Relaxed structures from a DFT study of NH3 adsorbed on hydroxylated wurtzite ZnO(10-10), with 3.0 terminal OH, 3.0 bridging OH and 3.0 H2O per nm²

They can include metastable forms and reference structures, such as a clean host or a free molecule. Learned potentials proposed many of the starting structures, and made any amorphous part.

A slab (H35NO80Zn64), relaxed in r2SCAN+rVV10 with the first 88 atoms held:
180
Lattice="12.9027 0 0 0 10.3924 0 0 0 31" pbc="T T F"
H 1.854 4.167 5.003
H 8.318 4.17 5.008
H 1.847 9.373 5
H 8.319 9.37 5.009
H 6.069 4.037 5.57
H 12.515 4.037 5.569
H 6.075 9.238 5.571
H 12.517 9.236 5.568
O 1.286 4.003 5.761
O 5.088 4.026 5.765
O 7.744 4.007 5.762
O 11.533 4.026 5.764
O 1.282 9.206 5.76
O 5.092 9.226 5.764
O 7.747 9.205 5.763
O 11.533 9.224 5.76
H 4.942 3.122 6.176
H 11.389 3.121 6.174
H 4.946 8.321 6.171
H 11.388 8.32 6.169
H 1.544 2.453 6.562
H 7.999 2.456 6.565
H 1.546 7.647 6.561
H 8.002 7.651 6.565
O 4.84 1.925 7.349
O 11.291 1.925 7.347
Zn 1.596 5.087 7.326
Zn 8.048 5.091 7.327
O 4.841 7.121 7.347
O 11.292 7.121 7.347
Zn 1.595 10.286 7.326
Zn 8.048 10.287 7.33
Zn 4.858 0.016 7.388
Zn 11.307 0.016 7.384
O 1.598 1.899 7.387
O 8.049 1.902 7.389
Zn 4.857 5.213 7.388
Zn 11.308 5.212 7.388
O 1.599 7.095 7.386
O 8.051 7.097 7.39
Zn 3.285 2.573 8.286
Zn 6.37 2.577 8.334
Zn 9.738 2.574 8.288
Zn 12.822 2.575 8.333
O 3.223 4.545 8.29
O 9.675 4.546 8.292
Zn 3.287 7.769 8.285
Zn 6.372 7.772 8.333
Zn 9.739 7.77 8.288
Zn 12.823 7.772 8.332
O 3.223 9.742 8.289
O 9.676 9.742 8.292
O 0.008 4.541 8.365
O 6.46 4.542 8.366
O 0.007 9.737 8.365
O 6.46 9.737 8.367
O 3.217 1.942 10.145
O 9.669 1.943 10.146
O 3.217 7.139 10.144
O 9.669 7.139 10.147
O 0 1.941 10.18
O 6.451 1.942 10.181
Zn 0.002 5.164 10.217
Zn 3.221 5.161 10.169
Zn 6.453 5.164 10.218
Zn 9.673 5.161 10.171
O 0 7.138 10.18
O 6.451 7.138 10.181
Zn 0.001 10.359 10.217
Zn 3.221 10.357 10.169
Zn 6.452 10.36 10.218
Zn 9.673 10.357 10.171
Zn 1.617 2.58 11.08
Zn 4.825 2.575 11.082
Zn 8.068 2.58 11.08
Zn 11.278 2.576 11.082
O 1.624 4.546 11.136
O 4.824 4.545 11.131
O 8.075 4.546 11.136
O 11.277 4.545 11.132
Zn 1.617 7.777 11.079
Zn 4.826 7.771 11.081
Zn 8.068 7.777 11.08
Zn 11.279 7.772 11.082
O 1.623 9.742 11.136
O 4.824 9.74 11.131
O 8.075 9.743 11.136
O 11.276 9.74 11.132
O 1.59 7.161 12.948
O 1.601 1.963 12.951
O 4.846 1.956 12.955
O 8.052 1.963 12.954
O 11.292 1.962 12.954
Zn 1.609 5.193 12.983
Zn 4.847 5.189 12.982
Zn 8.059 5.191 12.991
Zn 11.283 5.194 12.982
O 4.853 7.162 12.965
O 8.049 7.159 12.956
O 11.265 7.165 12.968
Zn 1.612 10.388 12.987
Zn 4.848 10.376 12.981
Zn 8.065 10.383 12.99
Zn 11.292 10.382 12.979
Zn 3.221 2.583 13.868
Zn 6.452 2.584 13.912
Zn 9.67 2.601 13.874
Zn 12.899 2.581 13.906
O 0.002 4.557 13.907
O 3.223 4.555 13.893
O 6.45 4.56 13.932
O 9.672 4.573 13.914
Zn 3.213 7.783 13.855
Zn 6.468 7.762 13.95
Zn 9.643 7.769 13.94
Zn 12.884 7.784 13.899
O 6.454 9.743 13.921
O 9.681 9.743 13.887
O 0.006 9.761 13.923
O 3.226 9.754 13.905
Zn 3.307 0.003 15.744
O 3.216 1.966 15.722
O 9.678 1.952 15.71
Zn 3.293 5.185 15.734
O 3.179 7.152 15.705
Zn 9.781 10.377 15.725
O 0.001 1.966 15.784
O 6.438 1.957 15.788
Zn 6.4 5.19 15.797
Zn 9.733 5.239 15.762
Zn 12.831 5.196 15.756
O 6.452 7.16 15.836
O 9.578 7.198 15.808
O 12.873 7.168 15.772
Zn 6.399 10.374 15.77
Zn 12.84 10.387 15.78
Zn 4.781 7.811 16.64
O 8.11 9.761 16.646
Zn 1.62 2.513 16.748
Zn 8.085 2.493 16.731
Zn 11.267 2.645 16.678
Zn 4.821 2.651 16.686
O 1.612 4.519 16.675
O 8.068 4.477 16.663
O 11.286 4.55 16.703
O 4.825 4.559 16.737
Zn 1.588 7.707 16.737
Zn 11.237 7.83 16.7
O 1.63 9.715 16.687
O 4.839 9.735 16.743
O 11.302 9.743 16.743
Zn 7.966 7.731 17.023
H 8.192 5.03 17.496
H 1.653 5.077 17.497
H 1.672 10.263 17.513
H 8.145 10.331 17.457
H 4.692 0.568 17.877
H 11.185 0.551 17.892
H 4.676 5.736 17.893
H 11.325 5.73 17.877
O 1.931 1.445 18.326
O 8.366 1.442 18.334
O 4.57 1.46 18.317
O 11.043 1.456 18.309
O 8.582 6.363 18.341
O 1.886 6.629 18.311
O 4.512 6.638 18.312
O 11.17 6.619 18.32
H 3.585 1.486 18.51
H 10.065 1.473 18.508
H 3.523 6.646 18.491
H 10.181 6.556 18.506
H 6.109 9.292 18.462
N 6.721 8.542 18.78
H 1.28 6.776 19.041
H 1.348 1.61 19.071
H 7.795 1.667 19.073
H 8.105 6.397 19.173
H 6.115 7.842 19.201
H 7.328 8.924 19.497

A slab (H35NO80Zn64), relaxed in r2SCAN+rVV10 with the first 88 atoms held:
180
Lattice="12.9027 0 0 0 10.3924 0 0 0 31" pbc="T T F"
H 1.854 4.167 5.003
H 8.318 4.17 5.008
H 1.847 9.373 5
H 8.319 9.37 5.009
H 6.069 4.037 5.57
H 12.515 4.037 5.569
H 6.075 9.238 5.571
H 12.517 9.236 5.568
O 1.286 4.003 5.761
O 5.088 4.026 5.765
O 7.744 4.007 5.762
O 11.533 4.026 5.764
O 1.282 9.206 5.76
O 5.092 9.226 5.764
O 7.747 9.205 5.763
O 11.533 9.224 5.76
H 4.942 3.122 6.176
H 11.389 3.121 6.174
H 4.946 8.321 6.171
H 11.388 8.32 6.169
H 1.544 2.453 6.562
H 7.999 2.456 6.565
H 1.546 7.647 6.561
H 8.002 7.651 6.565
O 4.84 1.925 7.349
O 11.291 1.925 7.347
Zn 1.596 5.087 7.326
Zn 8.048 5.091 7.327
O 4.841 7.121 7.347
O 11.292 7.121 7.347
Zn 1.595 10.286 7.326
Zn 8.048 10.287 7.33
Zn 4.858 0.016 7.388
Zn 11.307 0.016 7.384
O 1.598 1.899 7.387
O 8.049 1.902 7.389
Zn 4.857 5.213 7.388
Zn 11.308 5.212 7.388
O 1.599 7.095 7.386
O 8.051 7.097 7.39
Zn 3.285 2.573 8.286
Zn 6.37 2.577 8.334
Zn 9.738 2.574 8.288
Zn 12.822 2.575 8.333
O 3.223 4.545 8.29
O 9.675 4.546 8.292
Zn 3.287 7.769 8.285
Zn 6.372 7.772 8.333
Zn 9.739 7.77 8.288
Zn 12.823 7.772 8.332
O 3.223 9.742 8.289
O 9.676 9.742 8.292
O 0.008 4.541 8.365
O 6.46 4.542 8.366
O 0.007 9.737 8.365
O 6.46 9.737 8.367
O 3.217 1.942 10.145
O 9.669 1.943 10.146
O 3.217 7.139 10.144
O 9.669 7.139 10.147
O 0 1.941 10.18
O 6.451 1.942 10.181
Zn 0.002 5.164 10.217
Zn 3.221 5.161 10.169
Zn 6.453 5.164 10.218
Zn 9.673 5.161 10.171
O 0 7.138 10.18
O 6.451 7.138 10.181
Zn 0.001 10.359 10.217
Zn 3.221 10.357 10.169
Zn 6.452 10.36 10.218
Zn 9.673 10.357 10.171
Zn 1.617 2.58 11.08
Zn 4.825 2.575 11.082
Zn 8.068 2.58 11.08
Zn 11.278 2.576 11.082
O 1.624 4.546 11.136
O 4.824 4.545 11.131
O 8.075 4.546 11.136
O 11.277 4.545 11.132
Zn 1.617 7.777 11.079
Zn 4.826 7.771 11.081
Zn 8.068 7.777 11.08
Zn 11.279 7.772 11.082
O 1.623 9.742 11.136
O 4.824 9.74 11.131
O 8.075 9.743 11.136
O 11.276 9.74 11.132
O 1.595 1.963 12.953
O 4.84 1.959 12.956
O 8.05 1.962 12.952
O 11.297 1.959 12.957
Zn 1.607 5.188 12.992
Zn 4.836 5.181 12.985
Zn 8.059 5.191 12.987
Zn 11.297 5.185 12.985
O 1.594 7.157 12.95
O 4.841 7.153 12.951
O 8.05 7.159 12.952
O 11.298 7.157 12.959
Zn 1.605 10.386 12.99
Zn 4.838 10.38 12.983
Zn 8.06 10.386 12.989
Zn 11.296 10.379 12.985
Zn 3.215 2.582 13.879
Zn 6.448 2.58 13.912
Zn 9.671 2.582 13.873
Zn 12.901 2.581 13.922
O 0.001 4.559 13.938
O 3.219 4.553 13.905
O 6.454 4.556 13.921
O 9.674 4.554 13.898
Zn 0.002 7.775 13.925
Zn 3.216 7.779 13.87
Zn 6.444 7.775 13.909
Zn 9.67 7.781 13.871
O 0.001 9.754 13.935
O 3.219 9.752 13.9
O 6.453 9.752 13.922
O 9.675 9.753 13.904
O 3.206 1.951 15.724
O 9.667 1.962 15.724
Zn 9.749 5.189 15.739
O 3.214 7.156 15.71
O 9.66 7.155 15.721
Zn 3.294 10.378 15.749
Zn 9.755 10.389 15.748
O 6.446 1.959 15.787
O 12.898 1.965 15.801
Zn 3.297 5.193 15.754
Zn 6.375 5.187 15.779
Zn 12.843 5.189 15.801
O 6.442 7.159 15.785
O 12.899 7.163 15.805
Zn 6.378 10.38 15.781
Zn 12.838 10.383 15.795
Zn 4.812 2.626 16.693
Zn 11.268 2.639 16.701
O 1.62 4.518 16.702
O 4.834 4.532 16.725
O 8.069 4.512 16.682
O 11.278 4.551 16.743
Zn 8.063 7.707 16.741
Zn 4.809 7.822 16.704
Zn 11.264 7.829 16.69
O 1.617 9.701 16.698
O 4.832 9.734 16.731
O 8.071 9.713 16.686
O 11.282 9.739 16.744
Zn 1.625 2.518 16.766
Zn 8.069 2.504 16.75
Zn 1.634 7.689 16.785
H 1.693 5.102 17.517
H 8.11 5.062 17.507
H 1.67 10.256 17.52
H 8.118 10.266 17.511
H 4.731 0.535 17.903
H 11.177 0.548 17.911
H 4.747 5.749 17.929
H 11.137 5.727 17.89
O 1.929 1.425 18.328
O 4.588 1.438 18.318
O 8.376 1.43 18.323
O 11.03 1.45 18.327
O 1.986 6.58 18.303
O 4.58 6.65 18.324
O 8.358 6.629 18.318
O 10.971 6.628 18.316
H 3.607 1.453 18.513
H 10.047 1.463 18.514
H 3.573 6.643 18.479
H 9.975 6.641 18.479
H 1.361 1.601 19.082
H 7.79 1.589 19.068
H 1.438 6.778 19.098
H 7.78 6.796 19.067
H 12.243 6.992 19.906
N 0.209 7.16 20.41
H 0.179 8.108 20.765
H 0.225 6.543 21.212

A slab (H35NO80Zn64), relaxed in r2SCAN+rVV10 with the first 88 atoms held:
180
Lattice="12.9027 0 0 0 10.3924 0 0 0 31" pbc="T T F"
H 1.854 4.167 5.003
H 8.318 4.17 5.008
H 1.847 9.373 5
H 8.319 9.37 5.009
H 6.069 4.037 5.57
H 12.515 4.037 5.569
H 6.075 9.238 5.571
H 12.517 9.236 5.568
O 1.286 4.003 5.761
O 5.088 4.026 5.765
O 7.744 4.007 5.762
O 11.533 4.026 5.764
O 1.282 9.206 5.76
O 5.092 9.226 5.764
O 7.747 9.205 5.763
O 11.533 9.224 5.76
H 4.942 3.122 6.176
H 11.389 3.121 6.174
H 4.946 8.321 6.171
H 11.388 8.32 6.169
H 1.544 2.453 6.562
H 7.999 2.456 6.565
H 1.546 7.647 6.561
H 8.002 7.651 6.565
O 4.84 1.925 7.349
O 11.291 1.925 7.347
Zn 1.596 5.087 7.326
Zn 8.048 5.091 7.327
O 4.841 7.121 7.347
O 11.292 7.121 7.347
Zn 1.595 10.286 7.326
Zn 8.048 10.287 7.33
Zn 4.858 0.016 7.388
Zn 11.307 0.016 7.384
O 1.598 1.899 7.387
O 8.049 1.902 7.389
Zn 4.857 5.213 7.388
Zn 11.308 5.212 7.388
O 1.599 7.095 7.386
O 8.051 7.097 7.39
Zn 3.285 2.573 8.286
Zn 6.37 2.577 8.334
Zn 9.738 2.574 8.288
Zn 12.822 2.575 8.333
O 3.223 4.545 8.29
O 9.675 4.546 8.292
Zn 3.287 7.769 8.285
Zn 6.372 7.772 8.333
Zn 9.739 7.77 8.288
Zn 12.823 7.772 8.332
O 3.223 9.742 8.289
O 9.676 9.742 8.292
O 0.008 4.541 8.365
O 6.46 4.542 8.366
O 0.007 9.737 8.365
O 6.46 9.737 8.367
O 3.217 1.942 10.145
O 9.669 1.943 10.146
O 3.217 7.139 10.144
O 9.669 7.139 10.147
O 0 1.941 10.18
O 6.451 1.942 10.181
Zn 0.002 5.164 10.217
Zn 3.221 5.161 10.169
Zn 6.453 5.164 10.218
Zn 9.673 5.161 10.171
O 0 7.138 10.18
O 6.451 7.138 10.181
Zn 0.001 10.359 10.217
Zn 3.221 10.357 10.169
Zn 6.452 10.36 10.218
Zn 9.673 10.357 10.171
Zn 1.617 2.58 11.08
Zn 4.825 2.575 11.082
Zn 8.068 2.58 11.08
Zn 11.278 2.576 11.082
O 1.624 4.546 11.136
O 4.824 4.545 11.131
O 8.075 4.546 11.136
O 11.277 4.545 11.132
Zn 1.617 7.777 11.079
Zn 4.826 7.771 11.081
Zn 8.068 7.777 11.08
Zn 11.279 7.772 11.082
O 1.623 9.742 11.136
O 4.824 9.74 11.131
O 8.075 9.743 11.136
O 11.276 9.74 11.132
O 1.598 1.963 12.947
O 4.839 1.958 12.949
O 8.07 1.964 12.959
O 11.284 1.959 12.965
Zn 1.608 5.193 12.986
Zn 4.842 5.186 12.981
Zn 8.071 5.188 12.99
Zn 11.282 5.181 12.986
O 1.597 7.161 12.951
O 4.841 7.157 12.955
O 8.056 7.158 12.951
O 11.286 7.156 12.958
Zn 1.603 10.389 12.987
Zn 4.837 10.379 12.981
Zn 8.065 10.387 12.99
Zn 11.285 10.378 12.99
Zn 3.215 2.586 13.866
Zn 6.454 2.591 13.883
Zn 9.676 2.563 13.933
Zn 12.898 2.58 13.91
O 9.672 4.537 13.91
O 0.002 4.557 13.913
O 3.222 4.558 13.9
O 6.455 4.567 13.922
Zn 3.216 7.783 13.869
Zn 6.453 7.768 13.911
Zn 9.667 7.792 13.885
Zn 12.895 7.78 13.909
O 6.452 9.745 13.909
O 0.003 9.757 13.929
O 3.216 9.755 13.905
O 9.669 9.767 13.929
O 3.211 1.959 15.716
O 6.438 1.961 15.741
Zn 3.308 5.202 15.741
O 9.648 7.143 15.722
O 3.212 7.168 15.721
Zn 3.293 10.391 15.745
Zn 12.811 0.005 15.787
O 0.02 1.971 15.78
O 9.677 1.964 15.814
Zn 6.392 5.188 15.785
Zn 9.744 5.179 15.754
Zn 12.834 5.184 15.768
O -0.001 7.156 15.78
O 6.445 7.16 15.791
Zn 6.383 10.385 15.758
Zn 9.753 10.383 15.797
Zn 1.633 2.53 16.745
Zn 4.827 2.641 16.655
O 1.625 4.538 16.682
O 4.834 4.547 16.729
O 8.067 4.501 16.697
O 11.29 4.547 16.718
Zn 1.614 7.698 16.744
Zn 4.82 7.832 16.694
Zn 11.261 7.806 16.689
O 1.616 9.724 16.715
O 4.832 9.743 16.723
O 8.053 9.709 16.697
O 11.289 9.704 16.721
Zn 8.043 2.494 16.776
Zn 11.299 2.634 16.779
Zn 8.07 7.704 16.767
H 1.67 5.095 17.504
H 8.119 5.054 17.523
H 8.008 10.273 17.519
H 1.653 10.199 17.57
H 4.746 0.519 17.84
H 4.729 5.745 17.911
H 11.187 5.723 17.899
H 11.324 0.591 18.162
O 4.632 1.425 18.278
O 1.924 6.64 18.327
O 4.582 6.649 18.32
O 8.383 6.614 18.322
O 11.043 6.626 18.317
O 7.848 1.406 18.36
O 1.947 1.575 18.398
H 3.651 1.47 18.471
N 11.511 1.557 18.466
H 10.062 6.636 18.515
H 3.601 6.663 18.514
H 6.937 1.455 18.674
H 12.476 1.574 18.785
H 1.334 6.797 19.068
H 7.815 6.761 19.083
H 10.883 1.813 19.241
H 1.74 2.025 19.221
H 8.774 1.994 19.597
O 9.441 2.382 20.227
H 9.221 2.026 21.09
